Relaxed structures: Im-3m Cs(110) on Fd-3m HfMo2(110)

3 cells of Cs(110) on 2 of HfMo2(110), with [1-1-1] along [1-10]; the film is strained by −0.1% and −0.1% in the plane and +0.1% along its normal. The learned potential PET-MAD placed the film on the substrate, for up to three pairs of terminations. DFT then relaxed up to 6 Å on each side of the interface, with the rest of the substrate held and the rest of the film rigid, and the same atoms of each slab alone.

The interface (Cs9Hf20Mo40), relaxed in r2SCAN+rVV10:
69
Lattice="5.3282 0 0 0 15.0705 0 0 0 38.4" pbc="T T F"
Mo 2.666 2.74 7.25
Mo 2.666 10.275 7.25
Mo 1.298 0.85 8.275
Mo 4.041 0.853 8.273
Hf 0.001 3.635 8.341
Hf 2.668 5.571 8.335
Mo 1.298 8.385 8.275
Mo 4.041 8.388 8.273
Hf 0.001 11.17 8.341
Hf 2.668 13.107 8.335
Mo 0.006 6.586 9.447
Mo 0.006 14.121 9.447
Mo 2.665 2.81 9.647
Mo 2.665 10.345 9.647
Hf 2.665 0 10.888
Hf 5.327 1.858 10.928
Mo 1.316 4.734 10.901
Mo 4.012 4.734 10.901
Hf 2.665 7.535 10.888
Hf 5.327 9.393 10.928
Mo 1.316 12.27 10.901
Mo 4.012 12.269 10.901
Mo 2.663 2.843 12.243
Mo 5.326 6.585 12.243
Mo 2.663 10.378 12.243
Mo 5.326 14.12 12.243
Mo 1.332 0.942 13.555
Mo 3.996 0.942 13.555
Hf 0 3.768 13.555
Hf 2.664 5.651 13.555
Mo 1.332 8.477 13.555
Mo 3.996 8.477 13.555
Hf 0 11.303 13.555
Hf 2.664 13.187 13.555
Mo 2.665 2.82 14.864
Mo 0.001 6.597 14.886
Mo 2.664 10.357 14.853
Mo 0.001 14.141 14.889
Hf 2.665 0.018 16.243
Hf 0.002 1.876 16.223
Mo 1.327 4.742 16.211
Mo 4.005 4.742 16.211
Hf 2.665 7.544 16.233
Hf 0.001 9.407 16.207
Mo 1.323 12.283 16.196
Mo 4.006 12.284 16.196
Mo 2.667 2.853 17.512
Mo 2.664 10.394 17.489
Mo 0.003 6.667 17.671
Mo 0.002 14.206 17.691
Hf -0.001 11.237 18.735
Hf 0.005 3.724 18.765
Hf 2.667 5.648 18.795
Hf 2.663 13.16 18.754
Mo 1.315 0.908 18.898
Mo 4.023 0.91 18.898
Mo 1.319 8.456 18.86
Mo 4.011 8.457 18.859
Mo 2.674 2.851 19.925
Mo 2.663 10.375 19.92
Cs 5.294 13.457 21.949
Cs 0.012 7.209 22.059
Cs 0.039 2.79 22.6
Cs 2.443 0.499 26.718
Cs 4.219 5.522 26.718
Cs 0.667 10.546 26.718
Cs 0.668 3.009 31.07
Cs 2.444 8.033 31.07
Cs 4.22 13.056 31.07

The strained slab of Im-3m Cs(110) alone (Cs9), relaxed in r2SCAN+rVV10:
9
Lattice="5.3282 0 0 0 15.0705 0 0 0 22.4" pbc="T T F"
Cs 0.767 3.047 6.819
Cs 2.586 8.122 6.886
Cs 4.32 13.136 6.878
Cs 2.541 0.572 11.228
Cs 4.317 5.596 11.228
Cs 0.765 10.619 11.228
Cs 0.767 3.083 15.581
Cs 2.543 8.106 15.581
Cs 4.319 13.13 15.581

The interface (Cs9Hf20Mo40), relaxed in r2SCAN+rVV10:
69
Lattice="5.3282 0 0 0 15.0705 0 0 0 38.4" pbc="T T F"
Mo 2.678 2.856 7.359
Mo 0.01 6.558 7.354
Mo 2.678 10.391 7.359
Mo 0.01 14.093 7.354
Mo 1.338 0.939 8.451
Mo 4 0.94 8.455
Hf 0.005 3.778 8.528
Hf 2.67 5.647 8.523
Mo 1.338 8.474 8.451
Mo 4 8.476 8.455
Hf 0.005 11.313 8.528
Hf 2.67 13.182 8.523
Mo 2.667 2.85 9.805
Mo 0.004 6.57 9.807
Mo 2.667 10.386 9.805
Mo 0.004 14.105 9.807
Hf 2.665 0.003 11.121
Hf 0 1.888 11.123
Mo 1.333 4.71 11.142
Mo 3.997 4.71 11.14
Hf 2.665 7.538 11.121
Hf 0 9.423 11.123
Mo 1.333 12.245 11.142
Mo 3.997 12.246 11.14
Mo 2.664 2.826 12.445
Mo 0 6.593 12.445
Mo 2.664 10.361 12.445
Mo 0 14.129 12.445
Mo 1.332 0.942 13.777
Mo 3.996 0.942 13.777
Hf 0 3.768 13.777
Hf 2.664 5.651 13.777
Mo 1.332 8.477 13.777
Mo 3.996 8.477 13.777
Hf 0 11.303 13.777
Hf 2.664 13.187 13.777
Mo 2.664 2.824 15.093
Mo 0 6.59 15.079
Mo 2.664 10.366 15.091
Mo 5.327 14.128 15.096
Hf 2.663 0.015 16.433
Hf 5.327 1.869 16.429
Mo 1.335 4.706 16.448
Mo 3.992 4.706 16.448
Hf 2.664 7.555 16.416
Hf 0 9.403 16.422
Mo 1.329 12.247 16.458
Mo 3.997 12.247 16.457
Mo 2.663 2.794 17.839
Mo 5.327 6.619 17.786
Mo 2.664 10.329 17.814
Mo 5.326 14.163 17.837
Hf 5.327 3.705 18.921
Hf 2.663 5.734 18.919
Hf 0 11.211 18.935
Hf 2.661 13.254 18.939
Mo 1.328 0.947 19.032
Mo 3.993 0.947 19.029
Mo 1.324 8.459 18.985
Mo 4.005 8.457 18.985
Cs 2.66 3.076 22.159
Cs 5.286 14.129 22.179
Cs 2.674 9.45 22.271
Cs 2.095 1.077 26.751
Cs 3.871 6.101 26.751
Cs 0.319 11.124 26.751
Cs 0.32 3.588 31.104
Cs 2.096 8.611 31.104
Cs 3.872 13.635 31.104

The interface (Cs9Hf20Mo40), relaxed in r2SCAN+rVV10:
69
Lattice="5.3282 0 0 0 15.0705 0 0 0 36" pbc="T T F"
Mo 1.347 4.705 6.533
Mo 4.012 4.718 6.539
Mo 1.347 12.24 6.533
Mo 4.012 12.253 6.539
Hf 0.004 1.959 6.585
Hf 2.664 7.462 6.585
Hf 0.004 9.494 6.585
Hf 2.664 14.997 6.585
Mo 2.671 2.848 7.672
Mo 0.002 6.579 7.678
Mo 2.671 10.383 7.672
Mo 0.002 14.114 7.678
Mo 1.33 0.94 9.042
Mo 3.995 0.946 9.042
Mo 1.33 8.475 9.042
Mo 3.995 8.481 9.042
Hf 0.001 3.805 9.097
Hf 2.663 5.62 9.099
Hf 0.001 11.34 9.097
Hf 2.663 13.156 9.099
Mo 2.662 2.804 10.423
Mo 5.327 6.613 10.424
Mo 2.662 10.339 10.423
Mo 5.327 14.148 10.424
Hf 2.664 0 11.723
Hf 0 1.884 11.723
Mo 1.332 4.71 11.723
Mo 3.996 4.71 11.723
Hf 2.664 7.535 11.723
Hf 0 9.419 11.723
Mo 1.332 12.245 11.723
Mo 3.996 12.245 11.723
Mo 2.664 2.826 13.055
Mo 0 6.593 13.055
Mo 2.664 10.361 13.055
Mo 0 14.129 13.055
Mo 3.989 0.939 14.349
Mo 4.005 8.481 14.348
Mo 1.323 0.948 14.358
Hf 5.326 3.779 14.413
Hf 2.667 5.64 14.412
Mo 1.343 8.472 14.357
Hf 0.007 11.319 14.4
Hf 2.659 13.172 14.4
Mo 2.651 2.816 15.735
Mo 0.015 6.604 15.734
Mo 2.677 10.354 15.735
Mo 5.318 14.137 15.732
Hf 2.646 0 16.952
Hf 5.277 1.89 17.006
Mo 3.997 4.709 17.025
Hf 2.718 7.529 17.003
Hf 0.021 9.42 16.953
Mo 3.997 12.245 17.109
Mo 1.332 4.71 17.2
Mo 1.334 12.245 17.155
Mo 2.477 2.633 18.137
Mo 0.192 6.79 18.136
Mo 2.657 10.233 18.149
Mo 0.016 14.243 18.15
Cs 3.952 4.766 20.752
Cs 0.01 10.075 20.784
Cs 2.683 14.487 20.786
Cs 1.092 2.698 25.098
Cs 2.868 7.722 25.098
Cs 4.644 12.745 25.098
Cs 2.869 0.185 29.451
Cs 4.645 5.209 29.451
Cs 1.093 10.232 29.451
